Relaxed structures: Pbcn W2C(101) on R-3m PdCoO2(01-12)

2 cells of W2C(101) on 5 of PdCoO2(01-12), with [010] along [01-1-1]; the film is strained by +1.1% and +0.5% in the plane and −0.5% along its normal. The learned potential PET-MAD placed the film on the substrate, for up to three pairs of terminations. DFT then relaxed up to 6 Å on each side of the interface, with the rest of the substrate held and the rest of the film rigid, and the same atoms of each slab alone.

The interface (28 C, 25 Co, 50 O, 25 Pd and 56 W atoms), relaxed in r2SCAN+rVV10:
184
Lattice="0 6.133 0 -14.0851 0 0 0 0 36" pbc="T T F"
O -12.676 2.368 6.543
O -9.859 2.368 6.543
O -7.042 2.368 6.543
O -4.225 2.368 6.543
O -1.408 2.368 6.543
Pd -12.674 0.484 7.114
Pd -9.857 0.484 7.114
Pd -7.04 0.484 7.114
Pd -4.223 0.484 7.114
Pd -1.406 0.484 7.114
Co -11.267 3.41 7.086
Co -8.45 3.41 7.086
Co -5.633 3.41 7.086
Co -2.816 3.41 7.086
Co 0.001 3.41 7.086
O -12.675 4.635 7.529
O -9.858 4.635 7.529
O -7.041 4.635 7.529
O -4.224 4.635 7.529
O -1.407 4.635 7.529
O -11.268 3.045 8.888
O -8.45 3.045 8.888
O -5.633 3.045 8.888
O -2.816 3.045 8.888
O 0.001 3.045 8.888
Pd -11.267 1.116 9.42
Pd -8.45 1.116 9.42
Pd -5.633 1.116 9.42
Pd -2.816 1.116 9.42
Pd 0.001 1.116 9.42
Co -12.677 4.186 9.392
Co -9.86 4.186 9.392
Co -7.043 4.186 9.392
Co -4.226 4.186 9.392
Co -1.409 4.186 9.392
O -11.267 5.323 9.929
O -8.45 5.323 9.929
O -5.633 5.323 9.929
O -2.816 5.323 9.929
O 0.001 5.323 9.929
O -12.675 3.7 11.225
O -9.858 3.7 11.225
O -7.041 3.7 11.225
O -4.224 3.7 11.225
O -1.407 3.7 11.225
Pd -12.677 1.773 11.753
Pd -9.86 1.773 11.753
Pd -7.043 1.773 11.753
Pd -4.226 1.773 11.753
Pd -1.409 1.773 11.753
Co -11.268 4.839 11.753
Co -8.451 4.839 11.753
Co -5.634 4.839 11.753
Co -2.817 4.839 11.753
Co 0 4.839 11.753
O -12.674 5.982 12.269
O -9.862 5.981 12.296
O -7.042 5.986 12.271
O -4.222 5.983 12.293
O -1.413 5.98 12.283
O -11.254 4.333 13.576
O -2.832 4.33 13.577
O -0.005 4.329 13.558
O -8.447 4.37 13.58
O -5.633 4.373 13.58
Pd -11.254 2.405 14.114
Pd -8.48 2.431 14.067
Pd -5.602 2.436 14.071
Pd -2.812 2.397 14.115
Pd -0.011 2.394 14.06
Co -12.67 5.47 14.077
Co -9.859 5.49 14.131
Co -7.048 5.537 14.102
Co -4.214 5.495 14.13
Co -1.428 5.463 14.1
O -8.485 0.529 14.625
O -5.603 0.524 14.638
O -0.014 0.468 14.557
O -11.267 0.481 14.654
O -2.8 0.487 14.687
O -12.659 4.917 15.862
O -1.461 4.904 15.924
O -7.056 5.09 15.91
O -9.855 4.996 16.017
O -4.215 5.004 15.977
Pd -7.027 3.151 16.291
Pd -12.696 3.01 16.402
Co -0.021 5.971 16.373
Co -5.612 0.025 16.492
Pd -1.403 2.984 16.492
Pd -4.197 3.059 16.541
Co -11.311 6.07 16.517
Co -8.478 0.025 16.558
Pd -9.903 3.061 16.622
Co -2.799 6.067 16.609
O -7.048 1.238 16.828
O -12.772 1.077 16.882
O -1.277 1.024 17.124
O -4.157 1.126 17.171
O -10 1.084 17.268
C -5.532 5.273 18.444
W -6.977 0.586 18.642
W -13.889 0.744 18.572
C -8.995 3.704 18.696
C -1.875 3.776 18.73
W -13.928 3.895 18.664
C -12.416 5.391 18.706
W -6.98 3.773 18.771
W -10.915 0.681 19.035
W -4.066 0.577 19.133
W -10.963 3.945 19.125
W -3.901 3.992 19.064
W -8.842 5.413 20.116
W -1.815 5.446 20.128
W -1.73 2.344 20.248
W -8.784 2.318 20.318
C -10.878 2.298 20.433
C -3.827 2.309 20.393
C -7.309 0.725 20.646
C -0.298 0.78 20.572
W -5.903 2.312 20.694
W -12.945 2.35 20.681
W -5.808 5.378 20.802
W -12.954 5.387 20.854
W -10.758 0.743 21.901
W -3.679 0.778 21.931
W -10.722 3.791 21.985
W -3.668 3.77 21.988
C -12.819 3.783 22.23
C -5.765 3.785 22.216
C -9.302 5.353 22.188
C -2.255 5.355 22.178
W -7.869 3.801 22.509
W -0.83 3.796 22.481
W -7.845 0.7 22.595
W -0.799 0.718 22.555
W -12.634 2.28 23.694
W -5.592 2.28 23.694
W -12.678 5.349 23.662
W -5.636 5.349 23.662
C -11.225 0.729 23.968
C -4.182 0.729 23.968
C -7.686 2.305 23.966
C -0.643 2.305 23.966
W -9.787 2.291 24.227
W -2.745 2.291 24.227
W -9.757 5.355 24.268
W -2.714 5.355 24.268
W -7.576 0.744 25.398
W -0.533 0.744 25.398
W -7.529 3.803 25.44
W -0.487 3.803 25.44
C -9.638 3.794 25.668
C -2.596 3.794 25.668
C -13.178 5.365 25.736
C -6.135 5.365 25.736
W -11.719 0.739 26.003
W -4.676 0.739 26.003
W -11.734 3.818 25.965
W -4.692 3.818 25.965
W -9.501 5.31 27.142
W -2.459 5.31 27.142
W -9.476 2.333 27.201
W -2.434 2.333 27.201
C -8.059 0.737 27.42
C -1.016 0.737 27.42
C -11.574 2.3 27.454
C -4.532 2.3 27.454
W -13.644 2.284 27.692
W -6.601 2.284 27.692
W -13.594 5.397 27.818
W -6.552 5.397 27.818
W -11.306 0.578 28.674
W -4.263 0.578 28.674
W -11.51 3.922 28.787
W -4.468 3.922 28.787
W -8.504 3.74 29.203
W -1.462 3.74 29.203
C -13.52 3.775 29.211
C -6.477 3.775 29.211
W -8.721 0.739 29.303
W -1.678 0.739 29.303
C -9.992 5.222 29.45
C -2.95 5.222 29.45

The strained slab of Pbcn W2C(101) alone (28 C and 56 W atoms), relaxed in r2SCAN+rVV10:
84
Lattice="0 6.133 0 -14.0851 0 0 0 0 24" pbc="T T F"
C -12.437 5.184 6.43
C -5.394 5.184 6.43
W -13.698 0.685 6.677
W -6.656 0.685 6.677
C -8.941 3.723 6.748
C -1.899 3.723 6.748
W -13.946 3.735 6.792
W -6.903 3.735 6.792
W -10.933 3.888 7.165
W -3.89 3.888 7.165
W -11.116 0.511 7.319
W -4.073 0.511 7.319
W -8.83 5.383 8.154
W -1.787 5.383 8.154
W -8.81 2.261 8.271
W -1.768 2.261 8.271
C -7.333 0.713 8.55
C -0.291 0.713 8.55
C -10.883 2.264 8.503
C -3.84 2.264 8.503
W -12.964 2.301 8.759
W -5.922 2.3 8.759
W -12.929 5.278 8.798
W -5.887 5.277 8.797
W -10.713 0.701 9.964
W -3.671 0.701 9.964
W -10.718 3.764 10.01
W -3.676 3.764 10.01
C -9.271 5.314 10.215
C -2.228 5.314 10.215
C -12.81 3.752 10.281
C -5.768 3.752 10.281
W -7.868 3.75 10.541
W -0.826 3.75 10.541
W -7.815 0.686 10.569
W -0.773 0.686 10.569
W -12.628 2.237 11.729
W -5.585 2.237 11.729
W -12.672 5.306 11.697
W -5.63 5.306 11.697
C -11.219 0.686 12.003
C -4.176 0.686 12.003
C -7.68 2.263 12.001
C -0.637 2.263 12.001
W -9.781 2.248 12.262
W -2.739 2.248 12.262
W -9.75 5.312 12.304
W -2.708 5.312 12.304
W -7.569 0.701 13.434
W -0.527 0.701 13.434
W -7.523 3.761 13.476
W -0.481 3.761 13.476
C -9.632 3.752 13.704
C -2.589 3.752 13.704
C -13.172 5.322 13.771
C -6.129 5.322 13.771
W -11.713 0.696 14.039
W -4.67 0.696 14.039
W -11.728 3.776 14
W -4.686 3.776 14
W -9.47 2.29 15.236
W -2.428 2.29 15.236
W -9.495 5.267 15.177
W -2.452 5.267 15.177
C -8.052 0.694 15.455
C -1.01 0.694 15.455
C -11.568 2.258 15.489
C -4.525 2.258 15.489
W -13.638 2.242 15.727
W -6.595 2.242 15.727
W -13.588 5.354 15.853
W -6.545 5.354 15.853
W -11.299 0.535 16.709
W -4.257 0.535 16.709
W -11.504 3.88 16.823
W -4.461 3.88 16.823
C -13.513 3.732 17.246
W -8.498 3.698 17.239
C -6.471 3.732 17.246
W -1.455 3.698 17.239
W -8.715 0.696 17.338
W -1.672 0.696 17.338
C -9.986 5.18 17.485
C -2.944 5.18 17.485

The interface (28 C, 25 Co, 50 O, 25 Pd and 56 W atoms), relaxed in r2SCAN+rVV10:
184
Lattice="0 6.133 0 -14.0851 0 0 0 0 38.4" pbc="T T F"
O -12.676 2.368 7.643
O -9.859 2.368 7.643
O -7.042 2.368 7.643
O -4.225 2.368 7.643
O -1.408 2.368 7.643
Pd -12.674 0.484 8.214
Pd -9.857 0.484 8.214
Pd -7.04 0.484 8.214
Pd -4.223 0.484 8.214
Pd -1.406 0.484 8.214
Co -11.267 3.41 8.186
Co -8.45 3.41 8.186
Co -5.633 3.41 8.186
Co -2.816 3.41 8.186
Co 0.001 3.41 8.186
O -12.675 4.635 8.63
O -9.858 4.635 8.63
O -7.041 4.635 8.63
O -4.224 4.635 8.63
O -1.407 4.635 8.63
O -11.268 3.045 9.989
O -8.45 3.045 9.989
O -5.633 3.045 9.989
O -2.816 3.045 9.989
O 0.001 3.045 9.989
Pd -11.267 1.116 10.521
Pd -8.45 1.116 10.521
Pd -5.633 1.116 10.521
Pd -2.816 1.116 10.521
Pd 0.001 1.116 10.521
Co -12.677 4.186 10.492
Co -9.86 4.186 10.492
Co -7.043 4.186 10.492
Co -4.226 4.186 10.492
Co -1.409 4.186 10.492
O -11.267 5.323 11.029
O -8.45 5.323 11.029
O -5.633 5.323 11.029
O -2.816 5.323 11.029
O 0.001 5.323 11.029
O -12.675 3.7 12.325
O -9.858 3.7 12.325
O -7.041 3.7 12.325
O -4.224 3.7 12.325
O -1.407 3.7 12.325
Pd -12.677 1.773 12.854
Pd -9.86 1.773 12.854
Pd -7.043 1.773 12.854
Pd -4.226 1.773 12.854
Pd -1.409 1.773 12.854
Co -11.268 4.839 12.854
Co -8.451 4.839 12.854
Co -5.634 4.839 12.854
Co -2.817 4.839 12.854
Co 0 4.839 12.854
O -12.672 5.986 13.372
O -9.861 5.982 13.394
O -7.044 5.979 13.379
O -4.225 5.979 13.391
O -1.415 5.981 13.393
O -8.483 4.318 14.662
O -5.634 4.304 14.659
O -2.792 4.342 14.684
O -11.284 4.353 14.683
O -0.002 4.4 14.688
Pd -5.618 2.359 15.148
Pd -14.081 2.463 15.134
Pd -11.252 2.417 15.202
Pd -8.482 2.373 15.167
Pd -2.846 2.394 15.168
Co -4.211 5.444 15.214
Co -12.669 5.536 15.204
Co -9.878 5.472 15.228
Co -7.067 5.453 15.17
Co -1.416 5.541 15.224
O -5.642 0.433 15.693
O -8.46 0.467 15.732
O -14.074 0.57 15.659
O -11.246 0.518 15.782
O -2.863 0.501 15.757
O -7.133 4.766 16.954
O -4.139 4.835 17.035
O -12.696 5.075 17.023
O -9.937 4.932 17.071
O -1.37 5.226 17.159
Pd -1.341 2.343 17.441
Pd -6.997 2.663 17.445
Pd -12.653 3.089 17.475
Co -5.669 5.844 17.51
Co -14.005 0.234 17.575
Pd -4.234 2.867 17.673
Co -11.265 6.091 17.715
Co -8.587 6.071 17.653
Pd -9.836 2.945 17.763
Co -2.911 6.118 17.809
O -6.973 0.757 18.346
O -4.482 0.88 18.278
O -12.577 1.184 18.317
O -9.835 0.972 18.536
W -0.674 4.428 18.845
W -7.433 4.614 18.982
O -2.225 1.275 19.172
W -5.465 0.031 19.887
C -11.167 4.702 19.893
W -12.757 6.037 19.882
W -12.497 3.123 20.087
C -4.013 4.615 20.128
C -0.471 2.932 20.217
C -7.552 3.017 20.206
W -5.442 3.1 20.158
W -2.567 3.054 20.414
W -2.511 5.962 20.435
W -9.667 6.072 20.368
W -9.626 3.304 20.512
W -0.423 4.594 21.641
W -7.389 1.618 21.688
W -7.448 4.704 21.66
C -9.492 1.578 21.785
W -0.326 1.632 21.776
C -13.014 0.012 21.914
C -5.956 0.054 21.937
C -2.419 1.538 21.888
W -11.551 1.584 22.099
W -4.512 1.596 22.146
W -11.528 4.661 22.162
W -4.536 4.655 22.235
W -9.341 0.055 23.294
W -2.31 6.129 23.332
W -9.342 3.067 23.38
W -2.299 3.085 23.373
C -11.421 3.058 23.614
C -4.391 3.062 23.651
C -7.92 4.64 23.668
C -0.868 4.624 23.67
W -13.508 3.081 23.921
W -6.487 3.063 23.899
W -13.48 6.124 23.971
W -6.441 6.128 23.974
W -11.245 1.55 25.11
W -4.203 1.55 25.11
W -11.289 4.62 25.078
W -4.247 4.62 25.078
C -9.836 -0.001 25.384
C -2.793 -0.001 25.384
C -13.339 1.577 25.382
C -6.297 1.577 25.382
W -8.398 1.561 25.643
W -1.356 1.561 25.643
W -8.367 4.626 25.685
W -1.325 4.626 25.685
W -13.233 0.004 26.793
W -6.191 0.004 26.793
W -13.197 3.059 26.86
W -6.155 3.059 26.86
C -8.246 3.072 27.133
C -1.204 3.072 27.133
C -11.79 4.627 27.125
C -4.747 4.627 27.125
W -10.341 0.028 27.414
W -3.298 0.028 27.414
W -10.332 3.096 27.369
W -3.29 3.096 27.369
W -8.041 1.562 28.649
W -0.999 1.562 28.649
W -8.043 4.655 28.613
W -1.001 4.655 28.613
C -10.181 1.555 28.839
C -3.138 1.555 28.839
C -13.688 0.029 28.963
C -6.646 0.029 28.963
W -12.3 1.551 29.039
W -5.257 1.551 29.039
W -12.205 4.685 29.163
W -5.162 4.685 29.163
W -9.931 5.942 30.048
W -2.889 5.942 30.048
W -10.201 3.091 30.196
W -3.158 3.091 30.196
W -7.2 3.15 30.532
W -0.158 3.15 30.532
C -12.197 3.012 30.594
C -5.154 3.012 30.594
C -8.72 4.479 30.753
C -1.678 4.479 30.753

The strained slab of Pbcn W2C(101) alone (28 C and 56 W atoms), relaxed in r2SCAN+rVV10:
84
Lattice="0 6.133 0 -14.0851 0 0 0 0 25.6" pbc="T T F"
W -7.729 4.934 6.985
W -0.687 4.934 6.985
C -11.146 4.531 7.666
C -4.104 4.531 7.666
C -7.675 3.06 7.809
C -0.632 3.06 7.809
W -12.572 6.005 7.799
W -5.529 6.005 7.799
W -12.587 3.044 7.956
W -5.545 3.044 7.956
W -9.714 3.177 8.41
W -2.672 3.177 8.41
W -9.721 5.905 8.432
W -2.678 5.905 8.431
W -7.463 1.571 9.359
W -0.42 1.571 9.359
W -7.471 4.609 9.46
W -0.429 4.609 9.46
C -9.545 1.506 9.695
C -2.502 1.506 9.695
C -13.047 0.012 9.76
C -6.004 0.013 9.76
W -11.647 1.587 9.937
W -4.604 1.587 9.937
W -11.626 4.582 10.043
W -4.583 4.582 10.043
W -9.401 3.008 11.214
W -2.359 3.008 11.214
W -9.404 6.119 11.161
W -2.362 6.119 11.161
C -11.494 3.013 11.471
C -4.451 3.013 11.471
C -7.985 4.588 11.505
C -0.943 4.588 11.505
W -13.595 3.018 11.741
W -6.553 3.018 11.741
W -13.574 6.116 11.783
W -6.531 6.116 11.783
W -11.315 1.503 12.945
W -4.272 1.503 12.945
W -11.359 4.573 12.913
W -4.316 4.573 12.913
C -13.409 1.529 13.217
C -6.367 1.529 13.217
C -9.906 6.085 13.219
C -2.863 6.085 13.219
W -8.468 1.514 13.478
W -1.425 1.514 13.478
W -8.437 4.579 13.519
W -1.395 4.579 13.519
W -13.303 6.09 14.627
W -6.261 6.09 14.627
W -13.267 3.012 14.695
W -6.225 3.012 14.695
C -8.316 3.025 14.968
C -1.274 3.025 14.968
C -11.86 4.58 14.96
C -4.817 4.58 14.96
W -10.402 3.049 15.203
W -3.36 3.049 15.203
W -10.411 6.114 15.249
W -3.368 6.114 15.249
W -8.113 4.607 16.448
W -1.071 4.607 16.448
W -8.111 1.514 16.484
W -1.069 1.514 16.484
C -10.25 1.508 16.674
C -3.208 1.508 16.674
C -13.758 6.115 16.797
C -6.716 6.115 16.797
W -12.369 1.504 16.874
W -5.327 1.504 16.874
W -12.275 4.638 16.998
W -5.232 4.638 16.998
W -10.001 5.895 17.883
W -2.959 5.895 17.883
W -10.271 3.044 18.031
W -3.228 3.044 18.031
C -12.267 2.964 18.428
C -5.224 2.964 18.428
W -7.27 3.102 18.366
W -0.228 3.102 18.366
C -8.79 4.431 18.587
C -1.748 4.431 18.587

The interface (28 C, 25 Co, 50 O, 25 Pd and 56 W atoms), relaxed in r2SCAN+rVV10:
184
Lattice="0 6.133 0 -14.0851 0 0 0 0 38.4" pbc="T T F"
O -12.676 2.368 7.574
O -9.859 2.368 7.574
O -7.042 2.368 7.574
O -4.225 2.368 7.574
O -1.408 2.368 7.574
Pd -12.674 0.484 8.144
Pd -9.857 0.484 8.144
Pd -7.04 0.484 8.144
Pd -4.223 0.484 8.144
Pd -1.406 0.484 8.144
Co -11.267 3.41 8.117
Co -8.45 3.41 8.117
Co -5.633 3.41 8.117
Co -2.816 3.41 8.117
Co 0.001 3.41 8.117
O -12.675 4.635 8.56
O -9.858 4.635 8.56
O -7.041 4.635 8.56
O -4.224 4.635 8.56
O -1.407 4.635 8.56
O -11.268 3.045 9.919
O -8.45 3.045 9.919
O -5.633 3.045 9.919
O -2.816 3.045 9.919
O 0.001 3.045 9.919
Co -12.677 4.186 10.422
Co -9.86 4.186 10.422
Co -7.043 4.186 10.422
Co -4.226 4.186 10.422
Co -1.409 4.186 10.422
Pd -11.267 1.116 10.451
Pd -8.45 1.116 10.451
Pd -5.633 1.116 10.451
Pd -2.816 1.116 10.451
Pd 0.001 1.116 10.451
O -11.267 5.323 10.96
O -8.45 5.323 10.96
O -5.633 5.323 10.96
O -2.816 5.323 10.96
O 0.001 5.323 10.96
O -12.675 3.7 12.255
O -9.858 3.7 12.255
O -7.041 3.7 12.255
O -4.224 3.7 12.255
O -1.407 3.7 12.255
Pd -12.677 1.773 12.784
Pd -9.86 1.773 12.784
Pd -7.043 1.773 12.784
Pd -4.226 1.773 12.784
Pd -1.409 1.773 12.784
Co -11.268 4.839 12.784
Co -8.451 4.839 12.784
Co -5.634 4.839 12.784
Co -2.817 4.839 12.784
Co 0 4.839 12.784
O -12.67 5.984 13.303
O -9.861 5.98 13.337
O -7.043 5.983 13.316
O -4.231 5.985 13.307
O -1.408 5.985 13.291
O -11.273 4.336 14.622
O -8.451 4.338 14.611
O -5.622 4.344 14.605
O -2.818 4.359 14.594
O -0.004 4.357 14.594
Pd -14.082 2.416 15.077
Pd -8.467 2.389 15.11
Pd -5.613 2.401 15.114
Pd -2.821 2.418 15.073
Co -12.69 5.499 15.128
Co -7.031 5.489 15.145
Co -4.21 5.503 15.136
Co -1.416 5.517 15.113
Pd -11.261 2.399 15.173
Co -9.862 5.475 15.162
O -2.812 0.523 15.601
O -0.01 0.514 15.61
O -11.266 0.481 15.726
O -8.457 0.479 15.677
O -5.621 0.497 15.712
O -12.753 4.976 16.915
O -4.164 4.975 16.943
O -1.435 5.008 16.921
O -6.981 4.958 16.954
O -9.893 4.875 17.066
Pd -6.962 2.985 17.357
Pd -1.447 3.024 17.351
Pd -12.725 3.041 17.452
Pd -4.201 2.983 17.511
Co -2.807 0.007 17.613
Pd -9.891 2.845 17.625
Co -11.375 6.033 17.58
Co -8.407 6.018 17.579
Co -5.551 6.041 17.595
Co -0.037 6.086 17.559
O -7.008 1.065 18.124
O -4.201 1.095 18.147
O -1.356 1.145 18.104
O -12.796 1.158 18.115
O -9.889 0.824 18.284
C -8.637 3.43 19.294
C -1.371 3.42 19.431
C -5.062 5.022 19.414
C -11.932 5.064 19.441
W -9.888 5.079 19.357
W -2.988 4.753 19.472
W -0.005 1.868 19.606
W -7.078 4.891 19.709
W -7.176 2.116 19.838
W -13.982 4.806 19.783
W -11.907 3.331 20.802
W -4.978 3.275 20.775
W -4.862 0.315 20.923
W -11.904 0.313 21.021
C -14.047 0.306 21.061
C -6.978 0.349 21.057
C -10.48 1.833 21.055
C -3.45 1.823 21.058
W -9.057 0.349 21.443
W -2.04 0.274 21.36
W -1.995 3.25 21.433
W -9.085 3.354 21.404
W -13.883 1.847 22.51
W -6.771 1.813 22.564
W -13.828 4.935 22.612
W -6.773 4.947 22.584
C -12.406 3.372 22.814
C -5.355 3.384 22.821
C -1.838 4.918 22.84
C -8.868 4.933 22.859
W -3.928 4.936 23.093
W -10.972 4.951 23.093
W -10.936 1.903 23.188
W -3.908 1.878 23.177
W -1.673 0.302 24.335
W -8.743 3.364 24.279
W -1.693 3.369 24.291
W -8.717 0.296 24.356
C -10.803 0.281 24.589
C -3.76 0.281 24.589
C -7.299 1.858 24.591
C -0.257 1.858 24.591
W -12.904 0.296 24.85
W -5.862 0.296 24.85
W -12.874 3.365 24.891
W -5.831 3.365 24.891
W -10.698 1.835 26.02
W -3.655 1.835 26.02
W -10.653 4.916 26.057
W -3.61 4.916 26.057
C -9.228 3.354 26.292
C -2.186 3.354 26.292
C -12.761 4.927 26.311
C -5.718 4.927 26.311
W -7.789 1.846 26.648
W -0.746 1.846 26.648
W -7.816 4.925 26.614
W -0.773 4.925 26.614
W -12.639 3.371 27.744
W -5.596 3.371 27.744
W -12.618 0.236 27.851
W -5.575 0.236 27.851
C -11.206 1.806 28.043
C -4.163 1.806 28.043
C -7.677 0.32 28.132
C -0.635 0.32 28.132
W -9.756 3.361 28.321
W -2.714 3.361 28.321
W -9.761 0.231 28.402
W -2.718 0.231 28.402
W -7.48 2.025 29.423
W -0.438 2.025 29.423
W -7.52 4.777 29.409
W -0.478 4.777 29.409
W -11.66 4.954 29.885
W -4.618 4.954 29.885
W -11.667 1.915 29.999
W -4.625 1.915 29.999
C -13.07 3.419 30.014
C -6.028 3.419 30.014
C -9.549 4.937 29.966
C -2.506 4.937 29.966
W -9.478 3.086 30.794
W -2.436 3.086 30.794

The strained slab of Pbcn W2C(101) alone (28 C and 56 W atoms), relaxed in r2SCAN+rVV10:
84
Lattice="0 6.133 0 -14.0851 0 0 0 0 25.6" pbc="T T F"
C -8.42 3.502 6.978
C -1.377 3.502 6.978
C -11.986 4.957 7.218
C -4.943 4.957 7.218
W -9.932 4.854 7.275
W -2.889 4.854 7.275
W -14.002 4.896 7.598
W -6.96 4.896 7.598
W -7.197 2.039 7.703
W -0.154 2.039 7.703
W -11.978 3.299 8.615
W -4.935 3.299 8.615
W -11.92 0.32 8.704
W -4.878 0.319 8.704
C -10.505 1.837 8.831
C -3.463 1.837 8.831
C -14.027 0.305 8.916
C -6.984 0.305 8.916
W -9.091 0.331 9.113
W -2.048 0.331 9.113
W -9.095 3.339 9.108
W -2.053 3.339 9.108
W -13.827 1.809 10.357
W -6.784 1.809 10.357
W -13.858 4.922 10.397
W -6.816 4.922 10.397
C -12.41 3.377 10.632
C -5.368 3.377 10.632
C -8.907 4.935 10.616
C -1.865 4.935 10.616
W -10.985 4.941 10.898
W -3.943 4.941 10.898
W -10.956 1.874 10.967
W -3.914 1.874 10.967
W -8.728 0.287 12.142
W -1.686 0.287 12.142
W -8.768 3.352 12.06
W -1.726 3.352 12.06
C -10.815 0.279 12.386
C -3.772 0.279 12.386
C -7.311 1.856 12.387
C -0.268 1.856 12.387
W -12.916 0.294 12.647
W -5.873 0.294 12.647
W -12.885 3.362 12.688
W -5.843 3.362 12.688
W -10.71 1.833 13.817
W -3.667 1.833 13.817
W -10.665 4.914 13.854
W -3.622 4.914 13.854
C -9.24 3.351 14.089
C -2.197 3.351 14.089
C -12.772 4.925 14.107
C -5.73 4.925 14.107
W -7.8 1.844 14.445
W -0.758 1.844 14.445
W -7.827 4.923 14.411
W -0.785 4.923 14.411
W -12.651 3.369 15.541
W -5.608 3.369 15.541
W -12.63 0.233 15.647
W -5.587 0.233 15.647
C -11.217 1.804 15.84
C -4.175 1.804 15.84
C -7.689 0.318 15.929
C -0.647 0.318 15.929
W -9.768 3.359 16.117
W -2.725 3.359 16.117
W -9.772 0.229 16.199
W -2.73 0.229 16.199
W -7.492 2.023 17.219
W -0.449 2.023 17.219
W -7.532 4.775 17.206
W -0.49 4.775 17.206
W -11.672 4.952 17.682
W -4.63 4.952 17.682
W -11.679 1.912 17.796
W -4.636 1.912 17.796
C -13.082 3.417 17.811
C -6.039 3.417 17.811
C -9.561 4.935 17.763
C -2.518 4.935 17.763
W -9.49 3.083 18.591
W -2.447 3.083 18.591
